Relaxed structures: amorphous Hf43Ta30Lu27 oxide

A learned potential made each cell by melting and quenching, and DFT then relaxed it at 0 K.

A cell of the glass, with its volume free (Hf14Lu8O65Ta10), relaxed in r2SCAN+rVV10:
97
Lattice="10.7631 0 0 0 10.7631 0 0 0 10.7631" pbc="T T T"
O 1.851 0.328 0.165
Ta 1.859 4.008 0.292
O 9.759 9.898 0.648
O 5.668 1.858 0.715
O 6.566 5.506 0.652
O 1.888 7.816 0.808
O 9.277 4.482 0.871
O 7.869 8.105 1.012
O 8.67 1.838 1.054
Ta 8.234 6.065 1.119
Lu 0.045 1.023 1.171
Hf 5.871 9.244 1.192
Hf 3.343 1.244 1.619
O 4.336 10.356 1.593
O 1.471 5.247 1.77
O 10.041 7.282 1.774
O 1.399 2.744 1.851
O 3.933 3.576 1.87
O 5.477 7.671 2.344
Ta 1.097 7.087 2.388
Hf 9.215 9.113 2.455
O 7.308 10.096 2.626
O 1.8 0.405 2.727
O 8.032 5.968 3.001
O 9.874 0.366 3.168
Lu 8.061 1.878 3.266
O 2.814 7.451 3.275
O 4.278 1.563 3.541
O 0.357 8.705 3.528
O 6.416 3.388 3.646
Ta 4.453 3.538 3.606
Lu 0.664 3.92 3.554
O 4.897 5.497 3.787
O 0.48 5.967 3.928
Ta 4.542 7.46 3.935
O 9.215 3.532 4.227
O 4.951 9.444 4.319
Hf 0.789 10.592 4.34
O 8.651 8.53 4.377
O 2.756 3.719 4.47
Hf 6.922 5.276 4.465
Hf 6.966 9.583 4.619
O 7.35 0.739 5.025
O 6.349 7.297 5.038
Hf 3.885 0.306 5.178
O 2.463 9.566 5.151
O 2.077 1.186 5.265
Lu 10.225 7.225 5.269
O 0.468 3.153 5.763
O 3.688 7.152 5.794
O 8.287 5.762 5.913
O 5.757 4.513 6.106
O 10.307 10.648 6.123
O 4.308 2.067 6.288
Hf 9.493 4.091 6.278
Ta 2.266 2.923 6.36
O 1.024 8.096 6.535
O 0.01 5.618 6.706
O 7.15 9.459 6.679
O 7.972 2.851 6.787
Ta 2.897 8.533 6.794
O 4.262 9.909 6.908
Hf 7.369 7.468 6.996
Lu 8.373 0.686 7.104
O 2.589 4.564 7.066
Hf 5.962 2.823 7.297
O 9.409 7.764 7.269
Lu 4.357 5.631 7.387
O 5.539 7.348 7.74
Hf 10.758 9.425 7.69
O 1.934 2.041 7.997
O 1.894 10.033 8.189
O 6.545 1.05 8.287
O 2.878 7.334 8.377
O 9.489 4.462 8.453
O 5.055 3.936 8.597
Hf 10.6 6.264 8.608
Lu 5.736 9.543 8.612
O 9.156 10.063 8.679
O 7.449 8.147 8.953
O 9.069 1.694 9.18
Ta 2.581 0.781 9.278
O 4.285 0.267 9.395
O 0.024 8.212 9.389
O 1.09 5.297 9.813
O 7.302 3.374 9.901
Ta 9.26 3.384 9.988
O 9.084 6.606 10.055
Ta 8.919 8.644 10.051
Hf 3.239 7.204 10.327
Hf 7.224 1.333 10.393
O 0.363 2.856 10.399
O 4.828 8.357 10.393
O 3.087 2.529 10.497
O 7.004 10.101 10.457
O 3.525 5.272 10.626
Lu 5.288 3.892 10.751

A cell of the glass, with its volume free (Hf14Lu10O68Ta10), relaxed in r2SCAN+rVV10:
102
Lattice="11.0212 0 0 0 11.0212 0 0 0 11.0212" pbc="T T T"
O 7.567 8.195 0.109
O 5.008 8.811 0.125
O 5.798 0.527 0.155
O 10.392 4.991 0.156
Lu 10.949 10.086 0.45
O 4.788 5.975 0.462
O 2.169 9.245 0.847
Hf 6.173 4.442 0.893
O 4.21 2.979 1.026
Lu 6.934 9.973 1.073
O 0.802 0.955 1.21
Ta 2.301 2.139 1.193
Ta 9.945 3.45 1.302
O 1.221 3.714 1.299
Ta 0.261 6.383 1.353
O 3.536 0.539 1.576
O 8.212 4.1 1.556
O 10.331 7.935 1.723
Lu 5.503 1.558 2.142
Ta 3.151 9.813 2.302
O 10.15 10.395 2.526
O 10.39 5.055 2.646
O 1.599 6.356 2.658
O 5.141 9.693 2.662
O 6.141 3.458 2.825
O 7.209 0.377 2.917
O 10.315 2.503 2.937
O 6.376 5.939 2.856
O 7.367 8.777 3.054
O 1.993 1.992 3.247
O 3.452 8.011 3.242
Hf 0.277 0.758 3.347
Hf 9.36 8.754 3.415
Lu 1.325 4.207 3.479
Lu 8.362 5.109 3.516
Hf 5.528 7.691 3.507
O 1.892 10.353 3.538
O 3.489 3.95 3.783
O 4.813 0.808 4.065
O 9.154 6.922 4.188
Hf 5.236 4.472 4.284
Ta 6.211 10.575 4.314
Ta 1.989 7.448 4.509
O 0.287 8.219 4.545
O 8.442 3.693 4.997
O 4.96 6.355 4.962
O 10.305 0.816 5.094
O 1.827 5.646 5.068
Lu 3.14 2.046 5.153
O 5.714 8.841 5.153
O 0.943 3.188 5.378
O 9.081 9.399 5.354
Hf 9.881 2.737 5.849
O 4.981 3.144 5.806
O 2.9 8.088 5.947
O 6.531 0.215 6.068
Hf 9.783 7.46 6.091
O 3.656 0.343 6.362
O 8.292 6.352 6.591
Hf 1.387 4.689 6.841
Hf 9.734 10.72 6.838
O 0.42 6.613 6.883
Lu 4.712 7.468 6.898
O 10.49 4.119 7.187
O 0.654 0.229 7.284
O 9.125 1.609 7.301
O 2.757 2.8 7.325
O 3.395 5.379 7.332
Ta 5.112 0.144 7.415
O 6.006 5.09 7.451
Ta 4.571 3.912 7.579
O 10.037 8.731 7.719
O 4.971 9.416 8.004
O 5.783 1.833 8.338
O 8.23 10.561 8.317
Hf 7.793 5.644 8.374
Ta 1.708 1.103 8.586
O 8.388 3.745 8.772
O 7.149 7.627 8.767
O 1.189 5.113 8.886
Hf 0.419 7.24 8.87
O 2.324 7.826 8.862
O 3.753 0.447 8.975
O 0.448 2.372 8.952
O 9.683 6.092 8.984
O 4.706 6.986 9.05
Lu 8.005 1.655 9.324
Hf 10.338 4.067 9.266
O 4.327 3.899 9.464
Hf 8.643 8.953 9.465
Lu 3.296 9.416 9.835
O 1.373 10.691 9.777
Lu 3.102 5.795 9.853
Hf 4.713 1.949 10.192
O 10.478 8.482 10.15
O 2.571 2.043 10.341
Ta 5.962 7.258 10.44
O 7.06 5.596 10.451
O 9.619 2.495 10.741
O 6.527 2.864 10.797
O 1.376 6.655 10.912
O 8.778 10.511 10.874

A cell of the glass, with its volume free (Hf14Lu8O65Ta10), relaxed in r2SCAN+rVV10:
97
Lattice="10.9041 0 0 0 10.9041 0 0 0 10.9041" pbc="T T T"
O 4.848 1.855 0.028
O 10.288 1.418 0.057
Lu 6.2 8.851 0.164
O 6.94 6.81 0.274
O 3.962 8.344 0.377
O 0.746 9.855 0.449
Lu 9.521 10.271 0.418
O 1.777 2.016 0.625
Ta 3.652 6.177 1.061
O 8.974 3.331 1.162
O 3.237 4.372 1.247
Hf 0.046 2.997 1.291
O 7.683 0.662 1.354
Hf 2.594 9.446 1.415
Hf 3.574 2.28 1.519
O 2.017 7.161 1.49
O 8.263 8.765 1.507
O 9.792 6.328 1.633
Ta 8.028 6.622 1.876
O 3.501 0.321 2.301
O 4.931 6.384 2.405
O 6.016 9.397 2.369
Lu 7.471 2.745 2.579
O 0.645 4.403 2.629
O 5.309 2.812 2.679
O 7.458 4.979 2.688
Ta 7.714 10.311 2.739
O 9.682 10.644 2.757
Lu 0.58 6.521 2.911
O 0.153 2.021 3.207
O 3.539 8.569 3.224
O 1.412 9.867 3.184
O 2.802 2.819 3.375
O 7.464 7.319 3.556
Hf 5.379 7.92 3.687
O 7.002 0.929 3.831
O 10.273 8.013 3.826
Ta 0.307 0.221 3.952
Lu 3.396 10.379 4.302
Hf 1.183 3.548 4.403
Hf 4.463 2.836 4.469
O 8.207 3.282 4.593
O 7.924 9.648 4.706
O 0.987 5.526 4.946
Lu 7.316 5.487 4.941
O 5.309 9.504 5.041
O 1.827 0.748 5.185
Ta 9.456 8.593 5.34
O 10.311 10.448 5.412
O 4.677 1.126 5.493
O 5.359 4.292 5.484
O 5.83 6.983 5.45
Hf 6.516 0.104 5.595
O 10.753 2.957 5.824
O 2.869 3.34 5.806
O 3.269 6.247 6.029
O 8.842 6.856 6.018
Ta 8.93 2.945 6.304
O 0.41 8.131 6.307
O 8.022 1.253 6.608
Hf 1.44 6.45 6.753
O 8.13 4.546 6.88
Ta 4.004 4.746 6.906
Lu 2.926 1.28 7.135
Hf 5.568 8.188 7.077
O 3.802 9.084 7.065
O 9.234 9.181 7.276
O 6.721 9.875 7.259
O 10.729 5.381 7.58
O 5.137 5.892 7.839
O 2.232 4.811 7.944
O 4.412 3.05 7.952
Ta 9.01 6.416 8.05
Hf 0.251 9.045 8.135
O 9.801 2.884 8.235
O 7.256 7.131 8.159
O 1.781 10.501 8.279
Hf 8.289 10.648 8.321
O 4.519 0.511 8.48
O 1.889 7.816 8.513
O 1.586 2.195 8.625
Ta 0.588 3.817 8.585
Hf 3.382 9.186 9.048
O 7.292 1.434 9.142
O 10.079 7.563 9.058
O 5.266 8.434 9.114
O 10.237 10.64 9.13
Ta 5.453 2.004 9.221
O 8.485 5.244 9.442
Hf 6.309 5.76 9.505
O 6.402 3.763 9.726
Lu 8.525 3.105 10
O 7.785 9.797 9.976
Hf 1.172 0.604 10.102
O 0.242 4.096 10.347
O 4.517 5.897 10.348
O 2.965 10.572 10.565

A cell of the glass, with its volume free (Hf14Lu9O64Ta9), relaxed in r2SCAN+rVV10:
96
Lattice="10.7265 0 0 0 10.7265 0 0 0 10.7265" pbc="T T T"
O 1.026 9.777 0.033
O 9.198 0.438 0.129
O 6.814 6.384 0.467
O 0.581 2.8 0.622
O 8.643 3.452 0.694
Lu 2.362 7.984 0.7
O 8.617 8.647 0.738
Hf 2.531 2.603 0.948
O 2.454 4.774 1.013
O 10.339 5.324 1.176
Ta 10.302 9.739 1.217
Hf 4.538 10.552 1.176
Lu 6.231 4.395 1.379
O 6.298 9.35 1.483
O 0.416 8.161 1.875
O 4.343 3.355 1.954
O 3.037 0.912 2.099
Hf 7.339 7.628 2.12
O 3.649 9.017 2.074
Ta 9.222 4.301 2.405
O 10.684 0.168 2.551
O 7.908 5.658 2.582
O 4.916 5.768 2.637
O 2.438 6.696 2.643
Ta 3.215 4.974 2.802
O 7.418 3.23 2.87
O 5.411 0.898 2.97
O 2.241 3.067 3.038
O 8.78 8.322 3.356
O 8.179 0.582 3.628
Ta 3.815 1.967 3.612
O 10.009 2.974 3.641
O 10.364 5.478 3.715
Lu 3.899 7.905 3.821
Lu 0.077 7.594 3.877
Ta 6.853 1.911 4.065
O 6.195 7.9 4.123
O 5.217 2.937 4.5
Lu 10.294 0.858 4.556
O 2.43 4.772 4.618
Lu 7.57 9.543 4.653
O 0.53 9.633 4.948
Hf 0.327 4.104 5.035
O 3.261 1.192 5.177
O 1.921 7.187 5.155
O 3.357 9.392 5.217
O 4.499 6.368 5.376
O 6.195 0.363 5.544
O 7.889 2.339 5.664
O 0.774 2.319 5.948
O 6.888 5.362 5.982
Ta 6.204 7.093 6.058
O 8.913 10.523 6.141
O 9.54 4.53 6.297
Ta 2.919 5.763 6.283
O 7.874 8.08 6.349
Hf 1.7 8.82 6.332
Hf 4.334 10.719 6.436
O 10.53 7.632 6.543
O 5.289 8.682 6.79
O 1.209 4.868 6.888
Hf 7.764 3.94 7.068
Hf 7.422 0.927 7.279
O 3.637 4.297 7.27
Ta 9.448 9.059 7.428
O 2.965 7.106 7.628
O 6.222 2.678 7.675
Hf 1.802 2.906 7.693
O 3.075 9.665 7.72
O 3.355 1.573 7.836
O 0.437 9.743 7.85
Lu 10.211 5.931 7.906
O 5.642 0.25 8.113
O 5.708 6.541 8.117
O 8.604 2.257 8.345
O 8.166 5.248 8.541
O 8.243 10.215 8.549
Hf 4.46 8.358 8.737
O 9.094 7.725 8.802
O 0.703 1.706 8.868
Lu 2.04 0.057 9.196
Hf 5.042 1.934 9.178
O 10.482 4.136 9.189
Lu 4.07 5.164 9.222
Hf 7.321 6.856 9.372
O 6.361 8.654 9.515
O 2.375 3.785 9.554
O 1.009 6.519 9.732
Hf 9.715 2.306 10.039
O 5.36 3.757 10.128
O 3.873 7.005 10.174
O 3.704 9.561 10.244
O 3.492 1.348 10.442
Hf 7.423 10.083 10.508
Ta 0.835 4.881 10.564
O 6.062 0.845 10.664

A cell of the glass, with its volume free (Hf14Lu10O68Ta10), relaxed in r2SCAN+rVV10:
102
Lattice="10.9158 0 0 0 10.9158 0 0 0 10.9158" pbc="T T T"
O 7.829 5.676 0.042
O 5.753 8.114 0.286
O 8.243 3.032 0.427
Lu 4.228 6.577 0.414
Hf 6.495 4.152 0.557
O 4.948 10.579 0.58
Ta 7.595 7.417 0.703
Ta 0.049 8.336 0.656
O 1.699 9.186 0.762
O 10.337 4.702 0.862
O 10.276 1.411 1.058
O 7.39 9.549 1.144
Hf 9.062 10.753 1.11
O 2.808 0.702 1.391
Lu 1.61 4.743 1.395
O 9.337 7.408 1.46
Hf 4.65 1.59 1.564
Ta 9.799 3.082 1.769
O 5.544 5.364 1.761
O 0.913 7.048 2.089
O 3.877 8.156 2.112
Hf 5.621 9.26 2.199
O 10.302 9.589 2.249
O 3.396 3.007 2.446
O 6.862 7.446 2.482
O 0.599 3.219 2.567
O 6.025 2.935 2.659
O 3.091 5.751 2.691
O 8.214 0.51 2.803
O 5.398 0.362 3
Lu 1.73 1.54 3.113
O 8.705 3.139 3.293
Hf 4.571 4.456 3.281
Ta 2.398 7.669 3.267
Lu 9.909 6.848 3.54
Hf 7.254 1.756 3.919
O 2.626 9.458 4.042
O 10.88 0.888 4.058
O 5.674 8.971 4.198
O 0.494 8.24 4.328
Hf 10.082 9.979 4.345
O 0.345 5.515 4.395
O 8.69 8.446 4.357
O 5.368 5.958 4.515
Hf 6.927 7.39 4.559
O 8.231 5.78 4.944
Lu 4.382 10.532 4.902
O 2.986 1.293 5.005
O 2.861 7.032 5.019
O 1.099 3.214 5.185
O 4.077 3.752 5.181
O 8.659 0.293 5.376
O 6.053 0.878 5.549
O 7.872 2.705 5.829
Lu 10.211 1.989 5.856
Ta 0.593 5.094 6.143
Hf 1.676 8.631 6.052
O 0.331 10.139 6.11
Ta 2.611 2.703 6.204
Hf 4.255 5.671 6.167
O 6.73 7.615 6.498
O 3.631 9.377 6.522
O 9.927 4.143 6.628
O 2.453 4.75 6.623
Hf 7.889 4.667 6.638
O 0.724 6.863 6.812
Ta 7.43 0.69 6.872
O 5.832 4.733 7.072
O 1.056 1.876 7.269
O 9.432 8.899 7.625
O 3.654 6.847 7.718
O 9.252 1.062 7.796
O 7.104 10.087 7.906
O 8.59 6.229 7.971
Ta 7.885 8.006 7.966
O 3.27 2.761 8.09
O 1.714 8.921 8.135
O 6.67 1.767 8.265
Ta 4.052 8.701 8.284
Lu 0.014 10.339 8.325
O 0.831 4.621 8.63
Lu 5.259 3.371 8.725
O 7.965 3.89 8.717
O 5.817 8.241 8.709
Lu 1.717 6.668 8.934
O 4.429 10.45 9.101
Ta 1.355 2.684 9.209
Hf 8.464 2.094 9.446
O 1.609 0.657 9.605
O 10.383 2.726 9.599
Lu 9.715 5.056 9.653
O 7.96 8.333 9.918
O 3.302 8.275 10
Hf 6.347 9.889 10.043
O 5.324 4.997 10.091
O 10.852 7.072 10.133
O 7.835 0.391 10.355
O 10.225 9.766 10.508
O 2.437 5.803 10.7
Hf 2.897 10.411 10.679
O 2.073 3.149 10.801
O 5.46 2.474 10.85

A cell of the glass, with its volume free (Hf15Lu8O67Ta10), relaxed in r2SCAN+rVV10:
100
Lattice="10.7587 0 0 0 10.7587 0 0 0 10.7587" pbc="T T T"
O 5.699 8.519 0.032
O 9.204 10 0.043
Ta 7.291 9.802 0.102
O 9.557 3.963 0.418
O 3.277 8.064 0.422
O 5.656 5.861 0.541
O 0.708 1.84 0.709
O 8.168 7.22 0.738
Hf 0.336 5.405 0.792
O 0.479 7.399 0.971
O 5.375 10.728 1.011
O 2.736 10.424 1.051
Hf 5.455 3.956 1.311
O 3.097 2.203 1.667
O 8.466 1.676 1.831
Hf 1.802 8.641 1.86
Lu 4.667 7.117 2.047
O 7.387 9.69 1.972
O 0.221 10.047 2.02
O 1.529 4.295 2.05
Hf 8.926 3.525 2.279
O 9.728 5.503 2.382
Hf 4.071 0.663 2.458
O 5.64 2.242 2.503
Ta 8.217 6.691 2.491
O 7.262 4.671 2.607
O 2.603 6.743 2.651
Hf 7.162 0.773 2.925
Lu 1.2 1.907 2.896
O 4.484 4.905 2.92
O 3.793 8.99 2.888
O 6.525 7.19 3.248
Ta 2.402 5.07 3.582
O 9.183 7.891 3.634
O 10.209 3.083 3.658
Ta 10.181 9.814 3.748
O 2.679 0.378 3.815
O 1.235 8.681 3.928
O 5.505 10.648 3.999
O 8.404 10.422 4.079
O 2.226 3.204 4.346
O 0.168 0.647 4.412
Lu 6.049 4.006 4.521
O 0.893 5.643 4.482
O 6.989 1.947 4.722
Lu 6.945 8.778 4.782
Hf 3.168 9.296 4.781
O 8.11 4.449 5.345
O 4.85 8.09 5.36
O 4.641 2.63 5.511
O 3.46 5.123 5.485
Lu 0.234 7.346 5.608
Ta 5.666 0.898 5.746
Lu 10.156 3.695 5.749
O 10.239 9.357 5.701
O 3.995 10.642 6.073
Ta 2.885 3.292 6.234
O 5.944 5.433 6.205
O 7.81 7.487 6.23
O 2.446 7.833 6.21
O 6.986 10.404 6.333
O 1.9 1.634 6.447
Hf 0.185 0.356 6.504
O 9.551 1.77 6.559
Hf 4.259 6.667 6.635
O 9.842 5.764 6.66
O 1.342 4.271 6.828
Ta 7.824 5.749 6.753
O 1.789 9.99 7.175
O 5.347 1.142 7.657
Hf 3.216 0.671 7.874
Lu 8.143 0.708 7.877
O 0.272 7.575 7.914
O 3.595 2.87 8.011
O 7.272 2.792 8.225
O 10.019 10.479 8.244
O 9.965 3.891 8.257
O 2.597 6.555 8.324
O 5.314 6.979 8.287
Ta 1.987 8.401 8.275
Hf 0.669 5.409 8.36
O 7.701 5.465 8.707
O 3.679 9.451 8.746
O 1.563 1.264 9.104
Hf 5.585 2.261 9.355
O 7.739 8.501 9.355
Ta 8.624 3.511 9.481
O 9.242 1.75 9.666
O 6.812 0.522 9.758
O 10.202 6.029 9.816
Hf 6.536 6.858 9.762
Lu 9.892 8.128 9.847
O 1.078 9.254 9.793
O 3.955 0.971 9.854
O 1.487 4.398 10.026
Hf 10.746 0.456 10.169
Hf 2.395 2.576 10.5
O 4.329 3.459 10.501
Ta 4.091 9.727 10.64
O 6.899 3.323 10.706
